Relaxed point defects in Cu9SbAs2S12 (I-42m)

Each is one defect in a periodic cell, named by the atoms that it adds and removes. Nearby atoms may have rearranged, and its site needn't be the most stable one. Unless it was free, the lattice is the bulk crystal's, which may come from another functional.

One S vacancy (As8Cu36S47Sb4, charge +2), loosely relaxed in r2SCAN:
95
Lattice="0 10.5899 0 10.5899 5.295 0 2.6475 -2.6475 -15.8647" pbc="T T T"
Sb 5.291 5.284 -15.857
Sb 10.565 5.284 -15.852
Sb 5.053 -0.247 -15.661
S 6.603 1.327 -14.537
S 6.702 6.698 -14.467
S 11.98 6.722 -14.476
S 11.956 11.964 -14.46
S 3.914 3.901 -14.426
S 9.156 3.908 -14.445
S 9.21 9.219 -14.429
Cu 5.31 2.606 -13.165
Cu 10.516 2.61 -13.184
Cu 2.608 5.255 -13.164
Cu 7.9 10.619 -13.205
Cu 7.934 5.312 -13.119
Cu 10.589 7.932 -13.124
Cu 2.282 0.318 -12.799
Cu 5.587 7.586 -12.798
S 11.877 3.904 -11.873
S 3.982 1.351 -11.812
S 6.621 3.945 -11.839
S 3.909 6.583 -11.845
S 9.264 6.62 -11.822
S 6.646 9.281 -11.838
S 11.891 9.277 -11.815
S 9.224 11.904 -11.845
As 2.646 2.684 -10.527
As 7.951 2.659 -10.548
Cu 5.306 5.3 -10.517
Cu 10.627 5.283 -10.519
As 7.964 7.943 -10.525
As 2.651 7.954 -10.527
Cu 5.299 10.568 -10.504
Cu 10.572 10.617 -10.498
S 6.655 1.366 -9.229
S 3.948 3.969 -9.207
S 9.257 3.957 -9.221
S 6.648 6.65 -9.21
S 11.944 6.66 -9.216
S 9.249 9.244 -9.206
S 3.955 9.254 -9.206
S 11.941 11.955 -9.217
Cu 2.647 0 -7.933
Cu 5.299 2.654 -7.944
Cu 2.652 5.323 -7.925
Cu 7.948 5.281 -7.939
Cu 10.596 7.95 -7.925
Cu 5.305 7.956 -7.929
Cu 7.944 10.594 -7.942
Cu 10.59 13.244 -7.93
S 4.003 1.311 -6.648
S 1.312 4.004 -6.641
S 6.601 3.995 -6.65
S 4.012 6.609 -6.636
S 9.296 6.597 -6.643
S 1.307 9.293 -6.644
S 6.609 9.302 -6.637
S 9.292 11.898 -6.641
Cu 2.658 2.645 -5.36
Cu 7.954 2.657 -5.357
Cu 2.666 7.957 -5.356
Cu 7.964 7.951 -5.358
As 5.307 5.299 -5.327
As 10.601 5.3 -5.323
As 5.308 10.605 -5.329
As 10.603 10.607 -5.331
S 1.326 1.334 -4.017
S 3.986 3.985 -4.034
S 9.282 3.986 -4.031
S 1.336 6.615 -4.027
S 6.619 6.625 -4.024
S 3.99 9.31 -4.031
S 9.298 9.289 -4.035
S 6.619 11.921 -4.022
Cu 5.315 7.978 -2.76
Cu 10.603 13.23 -2.751
Cu 5.311 2.683 -2.746
Cu 2.681 5.298 -2.745
Cu 7.95 5.301 -2.741
Cu 10.683 8.019 -2.741
Cu 7.954 10.591 -2.75
Cu 2.71 10.68 -2.733
S 4.036 6.6 -1.456
S 9.336 6.63 -1.488
S 1.332 9.331 -1.485
S 1.395 3.994 -1.394
S 6.573 4.047 -1.435
S 6.571 9.344 -1.424
S 9.348 11.846 -1.446
S 3.999 11.98 -1.391
Cu 10.277 15.575 -0.358
Cu 0.083 5.282 -0.058
Cu 5.235 5.274 -0.027
Cu 5.292 10.658 -0.037
Sb 7.932 13.212 -0.027

One S vacancy (As8Cu36S47Sb4, charge -2), relaxed in r2SCAN:
95
Lattice="0 10.5899 0 10.5899 5.295 0 2.6475 -2.6475 -15.8647" pbc="T T T"
Cu 2.65 -2.635 -15.86
Sb 5.317 0.01 -15.85
Sb 10.593 5.321 -15.851
Sb 5.297 5.314 -15.838
S 3.897 -1.395 -14.427
S 6.715 1.418 -14.417
S 3.909 3.905 -14.417
S 9.194 3.902 -14.429
S 6.712 6.711 -14.417
S 12.001 6.71 -14.421
S 9.198 9.201 -14.442
S 11.993 11.995 -14.423
Cu 2.647 0.016 -13.121
Cu 5.3 2.638 -13.11
Cu 10.584 2.639 -13.123
Cu 2.642 5.31 -13.12
Cu 7.947 5.311 -13.117
Cu 5.289 7.938 -13.12
Cu 10.581 7.937 -13.123
Cu 7.943 10.603 -13.123
S 6.611 3.994 -11.856
S 11.896 3.994 -11.868
S 6.612 9.285 -11.865
S 11.91 9.273 -11.857
S 3.984 1.314 -11.84
S 3.99 6.602 -11.843
S 9.282 6.608 -11.836
S 9.291 11.894 -11.849
As 7.955 2.651 -10.56
As 2.659 7.954 -10.564
As 7.948 7.954 -10.552
As 2.652 2.657 -10.539
Cu 5.294 5.279 -10.497
Cu 10.587 5.273 -10.499
Cu 5.291 10.569 -10.51
Cu 10.584 10.563 -10.506
S 11.942 11.923 -9.259
S 6.639 1.34 -9.24
S 9.271 3.947 -9.197
S 3.967 3.959 -9.196
S 6.649 6.642 -9.232
S 11.939 6.631 -9.224
S 3.972 9.247 -9.206
S 9.252 9.253 -9.203
Cu 2.737 0.064 -7.938
Cu 5.352 2.655 -7.935
Cu 2.664 5.332 -7.921
Cu 7.971 5.321 -7.942
Cu 10.604 7.949 -7.933
Cu 5.378 8.01 -7.933
Cu 7.953 10.642 -7.938
Cu 10.656 13.245 -7.921
S 1.338 3.983 -6.661
S 6.62 4.022 -6.663
S 4.031 6.668 -6.684
S 1.377 9.33 -6.678
S 9.31 11.923 -6.67
S 4.097 1.299 -6.625
S 9.293 6.623 -6.646
S 6.606 9.38 -6.625
Cu 2.293 7.591 -5.701
Cu 2.727 2.636 -5.388
Cu 7.956 2.666 -5.379
Cu 7.939 7.997 -5.384
As 10.555 10.539 -5.359
As 5.28 5.287 -5.334
As 10.577 5.286 -5.33
As 5.186 10.468 -5.191
S 1.354 1.346 -4.08
S 6.629 6.643 -4.078
S 6.613 11.903 -4.131
S 3.968 3.969 -4.022
S 9.235 3.983 -4.027
S 1.26 6.547 -4.036
S 9.273 9.244 -4.025
Cu 5.311 2.608 -2.802
Cu 7.915 10.604 -2.819
Cu 10.515 13.182 -2.795
Cu 2.596 5.24 -2.746
Cu 7.919 5.326 -2.729
Cu 10.611 7.909 -2.742
Cu 5.591 7.585 -2.404
Cu 2.268 10.876 -2.4
S 6.524 4.022 -1.475
S 1.161 9.255 -1.455
S 6.545 9.355 -1.492
S 4.048 11.823 -1.493
S 9.29 11.812 -1.452
S 1.221 4.022 -1.429
S 3.964 6.49 -1.442
S 9.324 6.552 -1.443
Cu 0.002 5.326 0.001
Cu 5.306 5.312 -0.003
Cu 5.296 10.593 -0.013
Sb 7.941 13.254 -0.007

One Cu vacancy (As8Cu35S48Sb4, charge -1), loosely relaxed in r2SCAN:
95
Lattice="0 10.5899 0 10.5899 5.295 0 2.6475 -2.6475 -15.8647" pbc="T T T"
Cu 2.653 -2.63 -15.855
Cu 2.658 2.657 -15.857
Cu 7.946 2.66 -15.851
Cu 7.949 7.961 -15.856
S 3.919 -1.361 -14.428
S 6.668 1.384 -14.43
S 3.917 3.93 -14.428
S 9.214 3.926 -14.423
S 6.674 6.673 -14.435
S 11.969 6.675 -14.433
S 9.212 9.228 -14.424
S 11.964 11.969 -14.437
Cu 2.639 0.011 -13.117
Cu 5.282 2.645 -13.125
Cu 10.588 2.635 -13.126
Cu 2.639 5.308 -13.12
Cu 7.937 5.305 -13.119
Cu 5.289 7.936 -13.129
Cu 10.579 7.929 -13.126
Cu 7.934 10.605 -13.118
S 3.958 1.336 -11.825
S 11.925 3.949 -11.829
S 6.621 3.963 -11.833
S 3.977 6.609 -11.837
S 9.274 6.604 -11.821
S 6.612 9.263 -11.829
S 11.907 9.264 -11.847
S 9.264 11.912 -11.825
As 2.612 2.633 -10.522
As 7.942 2.644 -10.532
Cu 5.282 5.27 -10.496
Cu 10.643 5.316 -10.475
As 2.678 7.945 -10.523
As 7.94 7.934 -10.544
Cu 5.255 10.551 -10.482
Cu 10.594 10.567 -10.492
S 6.63 1.351 -9.217
S 3.945 3.921 -9.211
S 9.258 3.932 -9.213
S 6.637 6.646 -9.219
S 12.029 6.626 -9.196
S 9.235 9.227 -9.213
S 3.85 9.259 -9.201
S 11.936 11.946 -9.218
Cu 10.622 7.915 -7.983
Cu 5.257 7.978 -7.988
Cu 5.263 2.606 -7.879
Cu 2.644 5.282 -7.934
Cu 7.951 5.283 -7.94
Cu 7.927 10.585 -7.932
Cu 10.631 13.262 -7.874
S 3.975 1.193 -6.674
S 6.593 3.982 -6.657
S 1.33 9.381 -6.681
S 9.293 11.886 -6.657
S 1.312 3.963 -6.638
S 3.98 6.616 -6.645
S 9.298 6.593 -6.646
S 6.588 9.276 -6.646
Cu 2.707 2.571 -5.361
Cu 7.952 2.636 -5.355
As 10.611 5.255 -5.358
Cu 7.956 7.949 -5.36
Cu 2.603 8 -5.367
As 5.283 10.613 -5.354
As 5.286 5.295 -5.346
As 10.604 10.583 -5.34
S 1.305 1.296 -4.036
S 3.977 3.972 -4.036
S 9.271 3.981 -4.029
S 1.329 6.605 -4.036
S 6.611 6.6 -4.036
S 3.994 9.283 -4.032
S 9.288 9.276 -4.027
S 6.62 11.896 -4.03
Cu 10.607 13.238 -2.759
Cu 5.302 2.642 -2.749
Cu 2.662 5.294 -2.731
Cu 7.95 5.296 -2.733
Cu 10.598 7.927 -2.739
Cu 5.317 7.951 -2.749
Cu 2.656 10.59 -2.743
Cu 7.957 10.589 -2.736
S 1.265 4.03 -1.438
S 6.557 4.033 -1.432
S 4.042 6.567 -1.441
S 9.327 6.56 -1.438
S 1.265 9.328 -1.434
S 6.565 9.33 -1.431
S 4.034 11.856 -1.44
S 9.336 11.86 -1.438
Sb 2.65 2.658 -0.009
Sb 2.654 7.935 -0.01
Sb 7.948 7.939 -0.003
Sb 7.948 13.243 -0.012

One Sb vacancy (As8Cu36S48Sb3, charge -1), relaxed in r2SCAN:
95
Lattice="0 10.5899 0 10.5899 5.295 0 2.6475 -2.6475 -15.8647" pbc="T T T"
Cu 2.75 2.752 -15.795
Cu 7.83 7.848 -15.801
S 4.048 4.04 -14.559
S 6.542 6.554 -14.56
S 9.183 3.96 -14.458
S 12.01 6.726 -14.46
S 9.177 9.178 -14.458
S 3.923 -1.394 -14.443
S 6.663 1.4 -14.444
S 11.993 11.958 -14.44
Cu 5.196 2.731 -13.216
Cu 10.579 2.657 -13.207
Cu 2.744 5.189 -13.224
Cu 7.861 5.445 -13.216
Cu 5.404 7.858 -13.216
Cu 2.647 0.014 -13.144
Cu 10.583 7.94 -13.133
Cu 7.94 10.593 -13.149
S 4.001 1.334 -11.872
S 6.642 3.988 -11.91
S 11.909 3.976 -11.872
S 3.972 6.625 -11.915
S 9.277 6.607 -11.854
S 6.599 9.277 -11.861
S 11.929 9.286 -11.878
S 9.264 11.925 -11.873
As 2.667 2.662 -10.568
As 7.928 2.667 -10.576
Cu 5.297 5.307 -10.567
As 2.657 7.924 -10.578
As 7.931 7.943 -10.577
Cu 10.594 5.275 -10.51
Cu 5.281 10.581 -10.517
Cu 10.579 10.581 -10.544
S 6.644 1.344 -9.226
S 3.97 3.972 -9.236
S 9.254 3.952 -9.217
S 6.642 6.639 -9.234
S 11.945 6.654 -9.24
S 3.94 9.247 -9.214
S 9.245 9.234 -9.235
S 11.923 11.926 -9.233
Cu 2.635 0.001 -7.928
Cu 5.302 2.657 -7.934
Cu 2.647 5.295 -7.93
Cu 7.939 5.284 -7.935
Cu 5.294 7.944 -7.935
Cu 10.588 7.937 -7.935
Cu 7.948 10.578 -7.94
Cu 10.596 13.239 -7.929
S 1.316 3.967 -6.654
S 9.274 11.896 -6.655
S 3.991 1.315 -6.646
S 6.603 3.992 -6.631
S 3.98 6.615 -6.624
S 9.29 6.589 -6.632
S 1.314 9.278 -6.624
S 6.618 9.268 -6.644
Cu 2.657 2.646 -5.336
As 5.28 5.298 -5.299
As 10.596 5.285 -5.295
Cu 2.644 7.933 -5.285
Cu 7.945 7.924 -5.331
As 5.294 10.582 -5.31
As 10.61 10.601 -5.306
Cu 7.945 13.222 -5.346
S 1.339 1.306 -4.005
S 3.949 3.988 -3.99
S 9.267 3.951 -3.997
S 6.602 6.629 -3.988
S 3.986 9.283 -3.964
S 9.273 9.261 -4.007
S 6.617 11.923 -3.999
S 1.31 6.623 -3.938
Cu 5.292 2.649 -2.715
Cu 7.952 5.295 -2.732
Cu 10.59 7.923 -2.727
Cu 2.554 10.5 -2.667
Cu 7.949 10.596 -2.717
Cu 2.733 5.376 -2.644
Cu 5.216 7.861 -2.647
Cu 10.678 13.357 -2.648
S 1.262 4.042 -1.438
S 6.507 4.087 -1.401
S 9.382 6.495 -1.406
S 6.554 9.322 -1.418
S 4.01 11.838 -1.421
S 9.333 11.877 -1.425
S 3.885 6.7 -1.331
S 1.418 9.187 -1.322
Cu 5.175 5.415 -0.08
Cu 0.11 10.462 -0.081
Sb 2.641 2.65 0.001
Sb 7.973 7.937 -0.016
Sb 7.925 13.252 -0.008

One interstitial S atom (As8Cu36S49Sb4, charge -2), loosely relaxed in r2SCAN:
97
Lattice="0 10.5899 0 10.5899 5.295 0 2.6475 -2.6475 -15.8647" pbc="T T T"
Sb 10.563 10.648 -15.816
S 8.751 9.159 -14.67
S 12.064 12.42 -14.634
S 6.597 6.623 -14.471
S 3.981 -1.268 -14.423
S 6.631 1.506 -14.386
S 3.822 3.929 -14.414
S 9.148 3.947 -14.43
S 11.916 6.661 -14.438
S 11.259 9.877 -13.671
Cu 10.209 7.955 -13.405
Cu 2.582 5.633 -13.317
Cu 2.623 0.056 -13.093
Cu 5.194 2.709 -13.053
Cu 10.582 2.726 -13.135
Cu 7.911 5.319 -13.118
Cu 5.281 7.936 -13.128
Cu 7.846 10.609 -13.144
S 3.99 6.586 -11.852
S 9.272 6.612 -11.861
S 9.343 11.833 -11.913
S 3.989 1.298 -11.767
S 6.614 3.979 -11.85
S 11.891 4.029 -11.827
S 6.587 9.259 -11.833
S 12.124 9.075 -11.468
As 7.987 2.592 -10.583
Cu 5.293 5.266 -10.501
Cu 10.585 5.335 -10.481
As 2.627 7.95 -10.539
As 7.936 7.959 -10.546
Cu 5.292 10.554 -10.48
Cu 10.635 10.553 -10.452
As 2.775 2.528 -10.243
S 6.665 1.293 -9.219
S 9.27 3.951 -9.235
S 6.64 6.605 -9.232
S 3.981 9.209 -9.192
S 9.275 9.232 -9.202
S 11.941 11.913 -9.185
S 4.115 3.961 -9.079
S 11.922 6.499 -9.07
Cu 2.672 5.272 -7.917
Cu 7.948 5.268 -7.939
Cu 5.341 7.925 -7.917
Cu 10.582 7.914 -7.91
Cu 7.96 10.559 -7.923
Cu 10.592 13.242 -7.93
Cu 2.705 -0.11 -7.833
Cu 5.427 2.595 -7.84
S 1.319 3.967 -6.664
S 9.285 11.895 -6.655
S 4.021 1.288 -6.644
S 6.684 3.97 -6.59
S 4.005 6.607 -6.645
S 9.263 6.586 -6.641
S 1.308 9.219 -6.589
S 6.63 9.264 -6.639
Cu 2.669 2.655 -5.367
As 5.313 5.281 -5.336
As 10.578 5.273 -5.333
Cu 2.665 7.89 -5.301
Cu 7.961 7.941 -5.326
As 5.324 10.582 -5.327
As 10.611 10.595 -5.346
Cu 8.003 13.208 -5.294
S 1.324 1.317 -4.069
S 3.976 3.968 -4.04
S 9.288 3.974 -3.991
S 1.319 6.596 -4.002
S 6.629 6.598 -4.042
S 3.994 9.269 -4.039
S 9.279 9.296 -4.043
S 6.624 11.906 -4.011
Cu 5.301 7.911 -2.79
Cu 10.632 7.984 -2.81
Cu 2.646 10.596 -2.8
Cu 5.322 2.682 -2.737
Cu 2.656 5.274 -2.734
Cu 7.948 5.292 -2.724
Cu 7.95 10.598 -2.731
Cu 10.59 13.22 -2.716
S 6.51 4.097 -1.454
S 4.03 6.555 -1.472
S 9.352 6.62 -1.534
S 1.297 9.334 -1.488
S 6.561 9.288 -1.498
S 3.986 11.878 -1.537
S 1.243 4.053 -1.421
S 9.29 11.876 -1.44
Cu 0.189 0.221 -0.174
Cu 5.084 10.427 -0.207
Sb 2.703 2.726 -0.003
Cu 5.275 5.335 -0.002
Sb 2.595 7.877 -0.019
Sb 7.926 7.913 -0.021
Cu 10.519 10.591 -0.007

One interstitial Cu atom (As8Cu37S48Sb4, charge +1), loosely relaxed in r2SCAN:
97
Lattice="0 10.5899 0 10.5899 5.295 0 2.6475 -2.6475 -15.8647" pbc="T T T"
Cu 2.65 -2.638 -15.857
Cu 2.655 2.666 -15.86
Cu 7.947 2.655 -15.858
Cu 7.949 7.958 -15.859
S 3.909 -1.352 -14.446
S 6.668 1.384 -14.44
S 3.916 3.921 -14.431
S 9.218 3.914 -14.439
S 6.684 6.659 -14.448
S 11.966 6.684 -14.448
S 9.214 9.223 -14.438
S 11.967 11.968 -14.443
Cu 5.291 7.943 -13.19
Cu 2.634 0.02 -13.138
Cu 5.285 2.634 -13.133
Cu 10.584 2.632 -13.136
Cu 2.644 5.306 -13.133
Cu 7.932 5.267 -13.141
Cu 10.585 7.936 -13.137
Cu 7.934 10.598 -13.135
S 11.92 3.97 -11.871
S 3.984 6.628 -11.877
S 9.252 6.608 -11.872
S 6.605 9.258 -11.877
S 11.92 9.258 -11.856
S 3.949 1.332 -11.848
S 6.621 3.947 -11.848
S 9.256 11.912 -11.847
As 2.638 2.644 -10.555
As 7.943 2.644 -10.555
As 7.893 7.898 -10.612
As 2.696 7.979 -10.612
Cu 5.278 5.279 -10.537
Cu 10.585 5.288 -10.539
Cu 5.313 10.603 -10.537
Cu 10.579 10.565 -10.508
S 11.957 11.963 -9.257
S 6.641 1.356 -9.23
S 3.943 3.936 -9.233
S 9.237 3.953 -9.237
S 6.628 6.634 -9.243
S 11.939 6.632 -9.234
S 3.964 9.247 -9.247
S 9.208 9.21 -9.243
Cu 2.648 -0.024 -7.948
Cu 5.298 2.654 -7.936
Cu 2.646 5.274 -7.939
Cu 7.952 5.306 -7.948
Cu 5.3 7.946 -7.94
Cu 10.617 7.946 -7.926
Cu 7.939 10.604 -7.929
Cu 10.594 10.596 -7.886
Cu 10.573 13.255 -7.933
S 4.021 1.266 -6.675
S 6.582 4.019 -6.671
S 1.361 3.941 -6.555
S 3.991 6.604 -6.646
S 9.292 6.6 -6.64
S 1.314 9.279 -6.64
S 6.612 9.268 -6.637
S 9.237 11.951 -6.574
Cu 2.765 2.529 -5.281
Cu 7.857 2.74 -5.289
As 5.29 5.302 -5.327
As 10.597 5.291 -5.33
Cu 2.655 7.936 -5.34
Cu 7.949 7.929 -5.326
As 5.308 10.571 -5.325
As 10.594 10.587 -5.181
S 1.315 1.303 -4.017
S 3.986 3.978 -4.016
S 9.284 3.988 -4.018
S 1.341 6.633 -3.969
S 6.602 6.602 -4.019
S 9.258 9.245 -3.969
S 3.99 9.272 -4.022
S 6.618 11.892 -4.019
Cu 5.306 2.636 -2.743
Cu 2.665 5.292 -2.721
Cu 7.949 5.296 -2.73
Cu 5.299 7.935 -2.727
Cu 10.596 7.917 -2.72
Cu 2.662 10.588 -2.732
Cu 7.948 10.587 -2.719
Cu 10.606 13.268 -2.723
S 1.268 4.03 -1.434
S 6.559 4.032 -1.435
S 4.036 6.559 -1.429
S 9.319 6.552 -1.427
S 1.275 9.343 -1.422
S 6.554 9.325 -1.432
S 4.034 11.857 -1.434
S 9.331 11.866 -1.436
Sb 2.651 2.654 -0.012
Sb 2.646 7.937 -0.005
Sb 7.942 7.947 -0.007
Sb 7.945 13.242 -0.013

One interstitial Sb atom (As8Cu36S48Sb5, charge +3), relaxed in r2SCAN:
97
Lattice="0 10.5899 0 10.5899 5.295 0 2.6475 -2.6475 -15.8647" pbc="T T T"
Cu 7.978 7.932 -15.86
S 3.95 -1.394 -14.473
S 6.694 1.383 -14.485
S 9.234 3.839 -14.531
S 3.923 3.917 -14.487
S 12.072 6.666 -14.527
S 11.979 11.979 -14.458
S 6.715 6.642 -14.442
S 9.253 9.191 -14.441
Cu 2.718 0.023 -13.209
Cu 5.295 2.63 -13.215
Cu 7.915 5.153 -13.216
Cu 2.66 5.299 -13.208
Cu 5.282 7.86 -13.193
Cu 10.745 7.967 -13.249
Cu 7.977 10.591 -13.203
Cu 10.581 2.637 -13.141
S 9.422 6.485 -12.18
S 6.558 9.297 -11.993
S 3.943 1.386 -11.881
S 6.597 3.931 -11.886
S 12.073 3.886 -11.939
S 4.003 6.564 -11.887
S 11.942 9.295 -11.881
S 9.268 11.875 -11.883
Cu 10.178 4.6 -11.108
Cu 5.187 0.036 -10.585
As 7.852 2.536 -10.591
Cu 5.333 5.272 -10.57
As 2.698 7.875 -10.558
Cu 10.603 10.576 -10.568
As 2.696 2.737 -10.547
Sb 9.337 6.785 -9.772
As 6.919 8.928 -9.812
S 11.943 11.924 -9.255
S 6.566 1.345 -9.193
S 9.181 3.768 -9.238
S 3.991 4.02 -9.212
S 6.577 6.608 -9.221
S 12.081 6.759 -9.152
S 3.883 9.263 -9.197
S 9.393 9.348 -9.121
Cu 2.65 -0.005 -7.853
Cu 5.268 2.7 -7.91
Cu 2.677 5.351 -7.947
Cu 5.223 7.955 -7.862
Cu 10.659 13.204 -7.923
Cu 7.936 5.269 -7.848
Cu 7.947 10.671 -7.83
Cu 10.751 8.028 -7.684
S 4.013 1.325 -6.623
S 6.608 3.969 -6.593
S 3.969 6.616 -6.57
S 1.311 9.275 -6.625
S 6.604 9.291 -6.58
S 9.319 11.947 -6.583
S 1.44 4.089 -6.511
S 9.316 6.62 -6.547
Cu 2.73 2.631 -5.275
Cu 7.964 2.662 -5.291
As 5.318 5.316 -5.298
As 10.628 5.29 -5.277
Cu 2.654 7.978 -5.289
Cu 7.957 7.97 -5.283
As 5.305 10.609 -5.295
As 10.619 10.627 -5.276
S 1.353 1.327 -3.995
S 4.028 4.002 -3.98
S 9.292 3.999 -3.991
S 1.334 6.642 -3.974
S 6.639 6.626 -3.99
S 3.999 9.286 -3.993
S 9.301 9.293 -3.991
S 6.64 11.901 -4.002
Cu 5.318 2.625 -2.74
Cu 2.67 5.306 -2.739
Cu 7.955 5.299 -2.723
Cu 10.618 7.948 -2.738
Cu 5.324 7.96 -2.733
Cu 2.668 10.59 -2.726
Cu 7.963 10.591 -2.722
Cu 10.61 13.27 -2.726
S 1.311 4.023 -1.461
S 6.589 4.003 -1.457
S 4.045 6.577 -1.451
S 9.35 6.564 -1.45
S 9.345 11.876 -1.453
S 1.284 9.343 -1.419
S 6.587 9.329 -1.428
S 4.069 11.834 -1.428
Cu 0.047 5.306 -0.082
Cu 5.293 5.258 -0.079
Cu 0.009 0.014 -0.009
Sb 2.679 2.632 -0.029
Sb 2.668 7.944 -0.019
Sb 7.974 7.929 -0.025
Sb 7.965 13.231 -0.011

One interstitial Sb atom (As8Cu36S48Sb5, charge +1), relaxed in r2SCAN:
97
Lattice="0 10.5899 0 10.5899 5.295 0 2.6475 -2.6475 -15.8647" pbc="T T T"
Sb 5.291 0.003 -15.856
S 3.769 -1.399 -14.572
S 6.685 1.552 -14.594
S 9.231 3.828 -14.55
S 6.642 6.631 -14.482
S 12.058 6.695 -14.516
S 11.98 11.968 -14.474
S 3.884 3.903 -14.445
S 9.161 9.173 -14.395
Cu 7.957 5.198 -13.211
Cu 5.216 7.96 -13.227
Cu 7.922 10.73 -13.223
Cu 2.645 0.015 -13.137
Cu 5.282 2.641 -13.133
Cu 10.592 2.628 -13.146
Cu 2.637 5.296 -13.146
Cu 10.671 7.893 -13.146
S 6.023 9.872 -12.367
Sb 7.904 7.977 -12.244
S 9.633 6.198 -12.031
S 3.907 1.378 -11.786
S 11.993 3.897 -11.837
S 6.626 3.963 -11.84
S 4.01 6.592 -11.849
S 11.863 9.313 -11.837
S 9.253 11.93 -11.84
As 2.691 7.899 -10.552
As 2.593 2.693 -10.548
As 7.942 2.661 -10.53
Cu 5.347 5.309 -10.502
Cu 10.507 10.585 -10.501
Cu 10.731 5.148 -10.397
Cu 5.271 10.585 -10.404
As 7.279 8.607 -9.779
S 6.664 1.366 -9.183
S 3.943 3.947 -9.236
S 9.275 3.91 -9.177
S 11.946 6.637 -9.193
S 3.94 9.195 -9.172
S 11.963 11.909 -9.243
S 6.668 6.522 -9.066
S 9.351 9.233 -9.06
Cu 2.655 -0.014 -7.936
Cu 5.279 2.658 -7.938
Cu 2.652 5.27 -7.942
Cu 10.665 13.208 -7.935
Cu 8.021 5.217 -7.842
Cu 5.277 7.867 -7.836
Cu 10.653 7.875 -7.839
Cu 8.01 10.628 -7.842
S 3.998 1.295 -6.658
S 1.338 3.992 -6.615
S 6.589 3.951 -6.611
S 3.943 6.557 -6.589
S 9.317 6.566 -6.603
S 1.331 9.276 -6.636
S 6.596 9.295 -6.622
S 9.336 11.947 -6.593
Cu 2.656 2.611 -5.358
Cu 7.963 7.951 -5.36
As 5.294 5.276 -5.319
As 10.617 5.272 -5.309
Cu 2.661 7.959 -5.323
As 5.293 10.603 -5.321
As 10.605 10.585 -5.328
Cu 7.93 13.213 -5.316
S 6.613 6.624 -4.061
S 1.337 1.3 -4.028
S 4.006 3.943 -4.042
S 9.285 3.98 -4.037
S 1.325 6.588 -4.04
S 3.99 9.295 -4.025
S 9.287 9.279 -4.042
S 6.614 11.878 -4.007
Cu 2.673 5.266 -2.812
Cu 7.962 5.33 -2.818
Cu 10.609 7.94 -2.794
Cu 5.33 7.967 -2.784
Cu 10.598 13.213 -2.803
Cu 5.31 2.618 -2.742
Cu 2.66 10.59 -2.735
Cu 7.969 10.584 -2.739
S 1.312 4.005 -1.495
S 6.622 4.032 -1.538
S 4.017 6.585 -1.548
S 9.305 6.592 -1.506
S 1.24 9.31 -1.5
S 9.365 11.856 -1.48
S 6.577 9.324 -1.446
S 4.03 11.86 -1.434
Cu 5.333 5.315 -0.179
Cu 0.078 5.29 -0.084
Cu 10.512 5.262 -0.104
Sb 2.601 7.895 -0.077
Cu 5.288 10.566 -0.059
Sb 7.967 7.951 -0.012
Sb 7.938 13.223 -0.049

One interstitial As atom (As9Cu36S48Sb4, charge +3), relaxed in r2SCAN:
97
Lattice="0 10.5899 0 10.5899 5.295 0 2.6475 -2.6475 -15.8647" pbc="T T T"
Cu 7.959 2.655 -15.856
Cu 7.967 7.948 -15.858
S 3.9 -1.379 -14.495
S 3.951 3.913 -14.485
S 12.046 6.682 -14.498
S 11.982 11.973 -14.489
S 6.706 1.361 -14.427
S 9.229 3.935 -14.436
S 6.726 6.686 -14.406
S 9.203 9.197 -14.395
Cu 2.662 -0.006 -13.167
Cu 10.589 2.618 -13.192
Cu 5.323 2.654 -13.179
Cu 2.661 5.293 -13.236
Cu 5.222 7.873 -13.215
Cu 10.686 7.967 -13.219
Cu 7.968 5.308 -13.086
Cu 7.934 10.554 -13.072
S 3.927 1.384 -11.895
S 11.989 3.894 -11.898
S 6.643 3.957 -11.86
S 3.952 6.579 -11.899
S 9.483 6.568 -11.939
S 6.424 9.294 -11.933
S 11.968 9.281 -11.903
S 9.286 11.902 -11.872
Cu 5.139 5.117 -10.651
Cu 10.773 10.728 -10.653
Cu 5.203 0.103 -10.572
As 2.608 2.61 -10.553
Cu 10.703 5.164 -10.574
As 2.722 7.961 -10.551
As 7.966 2.631 -10.542
As 9.035 7.37 -9.871
As 6.884 8.485 -9.869
S 6.668 1.319 -9.238
S 3.896 3.86 -9.224
S 9.251 3.949 -9.228
S 6.214 6.367 -9.17
S 11.991 6.533 -9.21
S 3.927 9.327 -9.2
S 9.719 9.477 -9.163
S 12.024 12 -9.232
Cu 7.874 5.343 -8.011
Cu 8.045 10.502 -8.022
Cu 5.328 2.619 -7.945
Cu 2.658 5.273 -7.938
Cu 5.183 7.922 -7.854
Cu 10.593 13.24 -7.944
Cu 2.655 -0.021 -7.826
Cu 10.76 7.933 -7.841
S 4.038 1.298 -6.608
S 6.616 3.97 -6.642
S 3.916 6.582 -6.56
S 9.306 6.599 -6.639
S 1.297 9.256 -6.604
S 6.619 9.267 -6.644
S 9.308 11.887 -6.641
S 1.425 3.985 -6.547
Cu 7.971 7.946 -5.352
Cu 7.974 13.228 -5.359
Cu 2.726 2.602 -5.272
As 5.326 5.287 -5.314
As 10.595 5.294 -5.31
Cu 2.649 7.961 -5.276
As 5.344 10.578 -5.309
As 10.613 10.589 -5.311
S 1.331 1.306 -3.998
S 4.032 3.982 -3.988
S 9.286 3.977 -4.019
S 1.321 6.609 -3.984
S 6.649 6.616 -4.02
S 4.018 9.279 -3.996
S 9.295 9.267 -4.019
S 6.647 11.905 -4.019
Cu 5.347 2.639 -2.728
Cu 2.678 5.298 -2.74
Cu 7.958 5.29 -2.737
Cu 5.34 7.937 -2.737
Cu 10.612 7.949 -2.734
Cu 2.672 10.59 -2.733
Cu 7.963 10.581 -2.735
Cu 10.601 13.249 -2.729
S 1.316 4.02 -1.453
S 9.334 6.564 -1.457
S 6.587 4.036 -1.415
S 4.067 6.555 -1.44
S 1.3 9.318 -1.437
S 6.582 9.335 -1.425
S 4.07 11.843 -1.437
S 9.34 11.855 -1.445
Cu 0.013 0.001 -0.059
Cu 0.049 5.3 -0.067
Sb 2.685 2.632 -0.017
Sb 7.969 7.948 -0.016
Sb 2.707 7.951 -0.009
Sb 7.938 13.211 -0.002
